Relaxed surfaces of CuVMoS4 (P21/c)

Miller indices refer to the conventional cell with roughly a = 6.4 Å, b = 5.6 Å, c = 13.4 Å, beta = 103.9°. A slab's termination, or an adsorbate's site, needn't be the most stable one. Unless it was free, the lattice is the bulk crystal's, which may come from another functional.

A (21-3) slab (20 Cu, 20 Mo, 80 S and 20 V atoms), relaxed in r2SCAN:
140
Lattice="12.8782 0 0 -3.2 14.0962 0 0 0 27.9713" pbc="T T F"
S 4.867 3.719 7.007
S 0.004 2.487 7.305
S 11.464 6.112 7.601
S 8.2 12.865 7.802
S -1.467 12.796 7.869
S 4.835 11.763 7.981
Cu 0.12 0.393 8.087
S 1.724 5.986 8.55
Mo -0.112 4.305 8.552
V 6.154 4.536 8.642
S 7.962 6.165 8.605
V 3.589 4.489 8.697
S 4.85 6.377 8.839
S 8.016 10.131 8.803
S -1.616 9.977 8.932
S 1.623 10.048 8.892
Mo 10.056 4.958 9.042
V 9.729 11.85 9.2
Cu -1.671 7.688 9.33
V 6.639 11.871 9.312
Mo 0.016 11.661 9.425
Mo 3.12 11.711 9.477
Cu 1.592 7.97 9.647
S 8.082 3.442 9.667
S 1.737 3.431 9.902
S 11.276 3.247 10.001
Cu 3.272 1.88 10.058
S 4.971 3.363 10.179
S 3.125 13.896 10.303
S 6.482 13.965 10.275
S 0.11 13.841 10.402
S -3.161 13.927 10.381
Cu 6.948 9.301 10.503
Cu 8.021 1.418 10.609
V 1.627 5.528 10.99
Mo 8.021 5.524 11.018
V 11.238 5.421 11.148
Mo 4.861 5.587 11.094
S 9.687 7.26 11.11
S -0.052 7.209 11.157
S 3.177 7.319 11.271
S 6.507 7.337 11.35
S 9.647 11.163 11.483
S 6.41 11.221 11.554
S -0.021 11.061 11.675
S 3.351 11.092 11.651
Mo -1.575 12.882 11.849
V 4.825 12.954 11.769
Mo 8.061 12.952 11.839
V 1.632 12.86 11.876
Cu 11.292 3.015 12.262
Cu 9.637 9.173 12.378
S 0.119 4.509 12.514
S 6.476 4.535 12.544
S 3.176 4.559 12.474
S 9.612 4.548 12.597
S 1.552 0.923 12.926
S 4.829 0.902 12.871
S 8.056 0.985 12.88
S 11.316 0.963 12.992
Cu 1.688 10.409 13.035
Cu 3.207 2.48 13.164
V 9.68 6.702 13.547
Mo 0.02 6.677 13.573
Mo 3.225 6.676 13.601
V 6.486 6.689 13.602
S 4.882 8.41 13.759
S 8.037 8.443 13.795
S -1.574 8.463 13.803
S 1.627 8.424 13.913
S 4.856 12.325 14.059
S -1.554 12.306 14.176
S 1.601 12.339 14.212
S 8.057 12.286 14.168
V 9.681 14.047 14.424
V -0.003 14.06 14.369
Mo 3.259 14.073 14.371
Mo 6.463 14.072 14.399
Cu 6.476 4.173 14.807
Cu 4.795 10.34 14.937
S 8.131 5.73 15.045
S 11.245 5.689 14.979
S 1.627 5.668 15.091
S 4.854 5.75 15.1
S 0.071 2.105 15.374
S 3.207 2.118 15.428
S 6.507 2.094 15.497
S 9.564 2.144 15.457
Cu 9.725 11.576 15.594
Cu 11.269 3.638 15.709
Mo -1.578 7.797 16.133
V 4.851 7.889 16.095
Mo 8.058 7.867 16.123
V 1.658 7.795 16.202
S 3.132 9.657 16.321
S 6.504 9.687 16.296
S 0.073 9.527 16.417
S 9.714 9.586 16.488
S -0.024 13.412 16.622
S 3.307 13.43 16.7
V 11.324 1.231 16.824
S 6.535 13.54 16.814
Mo 4.822 1.066 16.877
S 9.674 13.488 16.861
Mo 1.662 1.129 16.954
V 8.056 1.124 16.981
Cu 1.662 5.234 17.362
Cu -0.464 11.448 17.468
S 9.644 6.822 17.59
S 6.373 6.908 17.569
S 0.001 6.784 17.697
S 3.358 6.853 17.668
S 4.712 3.29 17.792
Cu 6.411 4.773 17.913
S 11.285 3.405 17.971
S 7.946 3.222 18.07
S 1.601 3.211 18.304
Cu 4.891 12.779 18.325
Mo 3.364 9.037 18.495
Mo 6.467 9.088 18.547
Cu 8.154 13.061 18.641
V -0.156 8.878 18.659
V 9.632 8.899 18.771
Mo -0.373 1.695 18.929
S 8.099 10.772 19.039
S 4.833 0.276 19.132
S 4.861 10.701 19.079
S -1.533 10.618 19.168
V 3.529 2.117 19.33
V 6.094 2.164 19.274
S 1.721 0.487 19.367
S 7.959 0.667 19.422
Mo 9.795 2.348 19.419
Cu 9.563 6.259 19.885
S 1.648 8.986 19.99
S 7.95 7.953 20.103
S -1.717 7.884 20.17
S 11.098 0.541 20.37
S 9.679 4.166 20.666
S 4.816 2.934 20.965

A (110) slab (12 Cu, 12 Mo, 48 S and 12 V atoms), relaxed in r2SCAN:
84
Lattice="8.5227 0 0 -2.4213 13.1041 0 0 0 27.4213" pbc="T T F"
S 2.934 10.711 7.158
S 7.108 1.79 7.69
S 1.989 4.872 7.769
S -0.039 8.898 7.992
S -0.1 11.845 8.321
Mo 0.288 3.358 8.361
V 1.605 10.439 8.661
S 7.519 5.184 8.962
S 5.547 8.677 9.029
Cu -1.106 7.363 9.237
Mo 6.147 3.293 9.278
Cu 1.349 13.026 9.425
S 4.041 2.071 9.502
Cu 2.416 6.423 9.524
S 5.533 11.617 9.518
Cu 7.625 0.67 9.567
V 2.468 3.808 9.673
V -1.217 10.071 9.669
S 4.482 5.017 9.884
S 2.466 8.593 9.982
S 1.095 2.041 10.261
S 2.525 11.527 10.568
V -0.408 3.784 10.725
Mo 4.348 9.964 10.697
S 1.385 5.186 11.215
S -0.572 8.404 11.218
S 6.672 1.918 11.293
Mo 4.701 3.297 11.591
S -0.567 11.368 11.553
Mo 1.289 9.828 11.757
S 6.577 4.837 12.142
S 4.974 8.219 12.188
Mo 1.808 3.183 12.545
S 3.553 1.515 12.651
V -1.778 9.673 12.797
S 4.864 11.139 12.76
S 1.874 8.017 13.208
Cu -1.801 12.407 13.167
S 3.616 4.555 13.256
Cu 3.742 6.711 13.347
S 0.507 1.451 13.618
V 7.268 3.033 13.557
S 1.949 10.979 13.804
V 3.71 9.397 13.865
Cu 7.236 5.719 14.075
S 0.582 4.414 14.213
S -1.16 7.875 14.165
Cu 4.257 0.024 14.254
V 4.234 2.757 14.625
S 6.115 1.291 14.662
S -1.097 10.915 14.77
Mo 0.648 9.247 14.876
S 6.005 4.211 15.234
S 4.401 7.594 15.28
Mo 1.166 2.602 15.664
Mo 6.278 9.134 15.83
S 3.023 1.063 15.868
S 4.306 10.512 16.128
S 3.028 4.026 16.204
S 1.071 7.244 16.206
Mo 6.631 2.466 16.725
V 2.863 8.647 16.696
S -0.069 0.904 16.853
S 1.361 10.39 17.161
S -0.01 3.838 17.44
S 6.497 7.414 17.538
V -0.012 8.623 17.748
V 3.673 2.359 17.753
S 5.445 0.814 17.903
Cu 0.04 6.007 17.897
S -1.585 10.36 17.92
Cu 3.353 11.76 17.854
Cu -1.314 12.508 17.997
Mo 4.832 9.138 18.143
Cu 3.562 5.067 18.184
S 5.431 3.753 18.393
S 3.46 7.246 18.46
V 0.851 1.991 18.76
S 2.555 0.586 19.101
Mo 2.168 9.073 19.06
S 2.495 3.532 19.429
S 0.467 7.558 19.652
S 3.87 10.641 19.731
S 8.045 1.719 20.263

A (110) slab (20 Cu, 20 Mo, 80 S and 20 V atoms), relaxed in r2SCAN:
140
Lattice="8.5227 0 0 -2.4213 13.1041 0 0 0 35.7463" pbc="T T F"
S 2.883 10.712 7.142
S 7.134 1.79 7.701
S 2.012 4.867 7.743
S -0.071 8.901 7.999
Mo 0.302 3.369 8.357
S -0.13 11.861 8.361
V 1.567 10.433 8.655
S 7.537 5.201 8.947
S 5.523 8.651 9.046
Mo 6.164 3.314 9.267
Cu -1.118 7.368 9.256
Cu 1.348 13.041 9.435
S 4.065 2.087 9.501
Cu 2.433 6.423 9.485
S 5.504 11.592 9.508
Cu 7.6 0.647 9.58
V 2.5 3.822 9.654
V -1.244 10.058 9.692
S 4.505 5.047 9.87
S 2.439 8.578 9.977
S 1.11 2.07 10.258
S 2.5 11.501 10.56
V -0.381 3.82 10.717
Mo 4.322 9.93 10.697
S 1.411 5.216 11.198
S 6.695 1.962 11.284
S -0.607 8.378 11.255
Mo 4.729 3.348 11.586
S -0.595 11.354 11.567
Mo 1.254 9.809 11.756
S 6.612 4.888 12.144
S 4.952 8.212 12.242
Mo 1.834 3.225 12.531
S 3.574 1.562 12.617
S 4.852 11.155 12.706
V 6.717 9.667 12.819
Cu -1.82 12.416 13.172
S 3.643 4.603 13.263
S 1.839 8.034 13.261
V 7.286 3.063 13.531
Cu 3.712 6.762 13.482
S 0.524 1.477 13.565
S 1.897 11.013 13.738
V 3.679 9.468 13.864
Cu 7.245 5.77 14.102
Cu 4.279 0.048 14.174
S 0.599 4.443 14.197
S -1.214 7.931 14.3
S 6.139 1.298 14.604
V 4.258 2.775 14.602
S -1.181 10.907 14.794
Mo 0.64 9.325 14.897
S 6.03 4.215 15.219
S 4.276 7.749 15.434
Mo 1.197 2.603 15.621
S 3.041 1.068 15.79
S 4.282 10.71 15.776
Mo 6.128 9.184 15.96
S 3.053 4.024 16.203
S 1.304 7.567 16.399
S -0.014 0.864 16.744
Mo 6.696 2.441 16.67
S 1.198 10.514 16.907
V 3.067 9.011 17.002
S 0.024 3.849 17.303
S 6.726 7.372 17.431
Cu 3.059 11.709 17.398
Cu 0.072 6.033 17.572
V 3.645 2.282 17.714
S 5.43 0.74 17.788
V 0.042 8.802 18.032
S -1.743 10.343 17.958
Cu 3.615 5.05 18.174
S 5.484 3.711 18.316
Cu -1.793 12.479 18.348
S 3.663 7.234 18.443
V 0.621 2.072 18.745
S 2.489 0.569 18.84
S 3.702 10.219 19.002
Mo 5.514 8.643 19.076
S 2.384 3.516 19.347
S 0.635 7.059 19.543
Mo 6.083 1.9 19.786
S 7.928 0.374 19.971
S 0.646 10.015 19.957
Mo 2.491 8.481 20.125
S -0.588 3.335 20.312
S 6.181 6.868 20.527
Mo 3.048 1.758 20.85
S 4.868 0.176 20.952
V -0.57 8.309 21.144
S 6.071 9.785 21.142
S 4.902 3.152 21.446
S 3.089 6.64 21.55
Cu 4.965 5.314 21.644
Cu -0.592 11.035 21.573
V 0.009 1.615 21.883
S 1.79 0.07 22.008
V 4.925 8.02 22.215
S 3.163 9.606 22.182
Cu -0.025 4.321 22.264
S 1.849 3.049 22.485
S 0.045 6.481 22.483
Cu 3.086 11.772 22.575
V 5.493 1.416 22.928
S 4.937 13.032 23.04
S 0.113 9.522 23.13
Mo 1.854 7.858 23.215
S 7.258 2.872 23.504
S 5.598 6.195 23.602
Mo 2.434 1.274 23.99
Mo -1.042 7.735 24.16
S 1.861 12.834 24.18
S 4.294 2.705 24.491
S 2.276 5.867 24.548
S 5.516 9.122 24.462
Mo 7.888 1.153 25.049
V 4.069 7.263 25.03
S -1.234 12.686 25.187
S 2.578 9.013 25.488
S 1.248 2.506 25.77
S -0.818 6.036 25.876
V 4.931 1.025 26.054
V 1.188 7.261 26.092
S -0.378 8.996 26.246
Cu 4.61 10.436 26.167
S 4.285 12.595 26.238
Cu 1.255 4.66 26.262
Cu -0.082 11.146 26.311
Cu 4.805 3.716 26.491
Mo 6.046 7.769 26.48
S 6.687 2.433 26.701
S 4.673 5.883 26.799
V 2.12 0.651 27.092
Mo 3.386 7.714 27.389
S 1.396 12.327 27.385
S 3.758 2.183 27.747
S 1.676 6.217 28.003
S 5.076 9.293 28.045
S 0.804 0.371 28.604

A (211) slab (20 Cu, 20 Mo, 80 S and 20 V atoms), relaxed in r2SCAN:
140
Lattice="12.8782 0 0 3.2228 14.0806 0 0 0 28.0089" pbc="T T F"
S 8.484 6.097 6.851
S 4.43 6.74 7.14
Cu 6.556 6.78 7.676
S 6.368 10.306 7.882
S 3.125 10.443 7.911
S 9.668 11.53 7.951
Cu 4.734 8.757 8.154
S 9.6 3.127 8.513
S 6.386 3.421 8.52
S 12.885 3.086 8.627
S 3.267 3.268 8.645
V 8.22 4.958 8.632
Mo 11.278 4.812 8.708
Mo 1.539 4.876 8.704
V 4.658 5.094 8.657
S 6.489 13.066 8.777
S 12.884 13.179 8.901
S 3.243 13.191 9.003
V 4.797 11.347 9.266
V 7.927 11.396 9.364
Mo 14.486 11.54 9.45
Mo 11.348 11.556 9.49
Cu 9.679 1.173 9.694
Cu 12.933 1.132 9.845
S 6.478 6.024 9.939
S 3.144 6.046 10.019
S 9.68 5.942 10.066
S 12.84 5.882 10.084
S 11.314 9.392 10.324
S 8.062 9.336 10.351
Cu 7.532 14.076 10.403
S 4.782 9.346 10.5
S 14.516 9.392 10.472
Mo 6.412 3.776 10.929
Cu 12.885 7.878 10.887
Mo 9.656 3.707 10.963
V 12.888 3.719 10.995
V 3.205 3.799 10.991
S 4.758 2.022 11.139
S 7.984 1.938 11.164
S 1.669 2.019 11.212
S 11.283 1.909 11.28
S 4.879 12.144 11.499
S 8.09 12.182 11.563
S 11.302 12.163 11.693
S 14.455 12.162 11.692
Mo 9.687 10.391 11.833
V 3.219 10.406 11.909
Mo 6.489 10.387 11.869
V 12.899 10.405 11.917
Cu 3.163 6.279 12.246
S 11.281 4.665 12.445
Cu 8.057 0.078 12.517
S 1.545 4.711 12.483
S 4.843 4.747 12.461
S 8.051 4.665 12.473
Cu 3.307 12.936 12.933
S 3.218 8.323 12.999
S 6.462 8.257 12.975
S 9.733 8.287 13.005
S 12.856 8.301 13.088
Cu 8.123 6.694 13.332
Mo 4.814 2.581 13.499
V 8.053 2.56 13.539
Mo 1.591 2.583 13.559
V 11.262 2.582 13.577
S 3.198 0.812 13.76
S 6.404 0.819 13.834
S 12.84 0.846 13.82
S 9.712 0.853 13.841
S 6.489 11.03 14.189
S 9.616 11.023 14.168
S 3.253 11.064 14.249
S 12.925 11.058 14.175
Mo 4.86 9.293 14.45
V 8.067 9.294 14.431
V 11.275 9.316 14.47
Mo 14.515 9.295 14.51
Cu 11.206 5.182 14.677
S 6.472 3.575 14.921
S 3.233 3.553 15.01
S 9.595 3.589 15.004
S 12.866 3.619 15.034
Cu 6.366 13.021 15.076
S 14.486 7.13 15.548
S 4.906 7.165 15.526
S 11.277 7.212 15.536
Cu 11.272 11.798 15.492
S 8.048 7.211 15.564
Cu 3.287 5.597 15.763
V 3.231 1.471 16.099
V 6.43 1.471 16.092
Mo 12.84 1.49 16.14
Mo 9.642 1.486 16.176
S 8.097 13.795 16.317
S 11.249 13.794 16.315
S 14.462 13.775 16.446
S 4.794 13.813 16.51
S 8.046 9.967 16.729
S 4.782 9.857 16.796
S 11.344 9.938 16.845
S 14.571 9.855 16.869
V 3.245 8.078 17.018
V 6.44 8.158 17.014
Mo 9.673 8.17 17.046
Cu 6.444 3.998 17.122
Mo 12.917 8.1 17.08
S 1.668 2.531 17.509
S 4.813 2.485 17.537
Cu 15.02 11.881 17.606
S 8.014 2.485 17.685
S 11.266 2.54 17.657
S 9.649 5.935 17.943
S 6.489 5.994 17.925
S 3.306 5.83 17.99
S 12.85 5.852 18.07
Cu 6.395 10.744 18.164
Cu 9.649 10.703 18.315
Mo 7.981 0.32 18.519
Mo 4.843 0.336 18.558
V 11.401 0.481 18.645
V 1.653 0.529 18.743
S 6.43 12.766 19.006
S 9.667 12.777 19.108
S 3.184 12.891 19.232
Mo 4.912 7 19.305
Mo 8.051 7.064 19.301
V 1.793 6.782 19.352
V 11.109 6.918 19.377
S 3.184 8.608 19.364
S 6.444 8.791 19.382
S 12.942 8.455 19.489
S 9.729 8.749 19.495
Cu 1.717 3.119 19.855
S 9.66 0.346 20.058
S 3.326 1.433 20.098
S 12.961 1.57 20.127
Cu 12.772 5.097 20.333
S 2.021 5.136 20.869
S 10.845 5.779 21.158

A (011) slab (12 Cu, 12 Mo, 48 S and 12 V atoms), relaxed in r2SCAN with the first 36 atoms held:
84
Lattice="6.4472 0 0 3.2464 14.0856 0 0 0 29.9531" pbc="T T F"
S 1.631 4.016 11.597
Mo 3.224 2.227 11.844
V 6.445 2.258 11.844
S 4.812 10.668 12.409
S 8.126 10.655 12.425
S 3.216 0.089 12.94
S 6.469 0.153 12.908
Cu 6.411 4.79 12.965
Cu 8.13 12.649 13.316
Mo 8.071 8.535 13.548
V 4.844 8.557 13.571
S 3.281 6.81 13.781
S 6.414 6.808 13.802
S 3.279 2.866 14.156
S 6.412 2.864 14.176
Mo 1.622 1.139 14.41
V 4.849 1.117 14.387
Cu 4.81 11.11 14.642
Cu 3.283 4.884 14.993
S 3.224 9.521 15.05
S 6.477 9.585 15.018
S 4.814 13.105 15.533
S 8.128 13.091 15.549
V 3.249 7.416 16.114
Mo 6.469 7.447 16.114
S 1.616 5.658 16.361
S 4.869 5.678 16.429
S 4.825 1.79 16.648
S 1.631 1.81 16.716
Mo 3.224 0.021 16.963
V 6.445 0.052 16.963
S 8.126 8.449 17.544
S 4.812 8.462 17.528
S 3.268 12.032 18.027
Cu 6.411 2.584 18.084
S 6.463 11.969 18.059
S 3.369 12.124 7.15
Cu 0.053 0.138 7.673
S 6.444 2.305 7.813
S 3.253 2.292 7.924
S 6.454 9.215 8.511
S 3.284 8.999 8.639
Mo 8.313 10.848 8.572
V 4.661 10.831 8.673
S 3.253 5.086 8.901
S 6.429 5.059 8.861
V 4.828 3.317 9.272
Mo 1.629 3.365 9.275
Cu 4.756 13.348 9.547
Cu 6.427 7.127 9.667
S 6.494 11.915 9.787
Cu 3.274 7.045 9.854
S 3.206 11.808 10.205
S 1.566 1.259 10.415
S 4.883 1.261 10.394
Mo 6.468 9.72 10.941
V 3.247 9.636 10.994
S 8.063 7.88 11.221
S 4.868 7.904 11.279
S 4.819 4.013 11.518
Cu 8.111 10.431 18.521
Mo 1.624 6.339 18.657
V 4.848 6.343 18.699
S 3.271 4.595 18.942
S 6.402 4.597 18.947
S 3.279 0.638 19.279
S 6.422 0.687 19.3
V 8.198 13.008 19.543
Mo 4.833 13.008 19.558
Cu 4.801 8.911 19.733
Cu 2.753 2.644 19.905
S 3.225 7.318 20.183
S 6.455 7.368 20.151
S 4.777 10.857 20.704
S 8.033 10.6 20.768
V 3.048 5.252 21.22
Mo 6.459 5.256 21.24
S 1.538 3.448 21.509
V 2.998 12.129 21.626
Mo 6.549 12.061 21.784
S 4.78 13.677 21.898
S 8.032 13.83 21.983
S 4.717 4.612 22.558
S 1.581 6.268 22.629

A (012) slab (12 Cu, 12 Mo, 48 S and 12 V atoms), relaxed in r2SCAN with the first 33 atoms held:
84
Lattice="6.4472 0 0 3.2464 17.0767 0 0 0 27.2591" pbc="T T F"
S 3.224 14.506 11.524
S 6.477 14.576 11.512
S 8.063 10.428 11.617
Cu 4.81 16.144 11.611
S 4.869 10.426 11.688
V 3.249 12.178 11.908
Mo 6.469 12.208 11.918
Cu 6.411 6.978 12.339
V 4.849 3.048 12.595
Mo 1.622 3.061 12.623
S 3.279 4.786 12.899
S 6.412 4.777 12.918
S 1.567 0.703 13.059
S 4.882 0.685 13.071
S 8.126 12.735 13.582
S 4.812 12.752 13.571
S 3.281 8.661 13.724
S 6.414 8.652 13.743
V 4.844 10.39 14.046
Mo 8.071 10.376 14.018
Cu 3.283 6.46 14.303
Mo 3.224 1.23 14.724
V 6.445 1.26 14.733
S 1.631 3.01 15.025
S 4.825 3.012 14.954
Cu 8.13 14.371 15.031
S 6.463 15.939 15.129
S 3.268 16.009 15.117
S 3.224 10.867 15.747
S 6.477 10.937 15.735
S 1.616 6.789 15.839
Cu 4.81 12.505 15.833
S 4.869 6.787 15.91
S 3.26 1.075 7.109
S 8.058 14.312 7.339
S 4.87 14.27 7.387
S 3.273 8.674 7.88
Mo 6.438 16.041 7.899
V 3.276 15.776 7.994
S 6.424 8.198 8.192
Cu 3.249 2.896 8.439
S 1.587 4.616 8.668
S 4.843 4.663 8.664
Cu 6.298 10.274 8.727
Mo 1.955 6.934 8.781
V 4.467 6.948 8.781
S 3.293 12.305 9.51
S 6.404 12.308 9.495
S 8.1 16.439 9.506
S 4.796 16.566 9.475
Cu 3.707 9.966 9.664
V 4.85 14.075 9.796
Mo 8.069 14.052 9.773
Mo 3.22 4.935 10.533
V 6.438 4.981 10.5
S 6.472 2.661 10.84
Cu 4.925 1.022 10.867
S 3.206 2.518 10.852
S 4.74 6.758 10.943
S 1.702 6.746 10.996
V 3.249 8.572 16.158
Mo 6.48 8.577 16.164
Cu 3.27 3.363 16.6
Mo 4.867 16.482 16.848
V 8.086 16.456 16.841
S 6.411 1.159 17.115
S 8.123 13.926 17.149
S 3.279 1.1 17.202
S 4.839 14.094 17.226
S 4.834 9.066 17.845
Cu 6.413 3.222 17.867
S 8.103 9.238 17.853
S 3.253 5 18.01
V 4.757 6.78 18.187
Mo 1.728 6.853 18.207
S 6.452 5.278 18.59
V 3.117 14.543 18.748
Mo 6.585 14.489 18.786
Cu 8.209 11.277 19.013
S 4.845 16.119 19.301
S 8.105 16.255 19.29
S 3.263 7.311 19.873
S 6.558 12.58 19.859
S 3.238 12.739 19.871
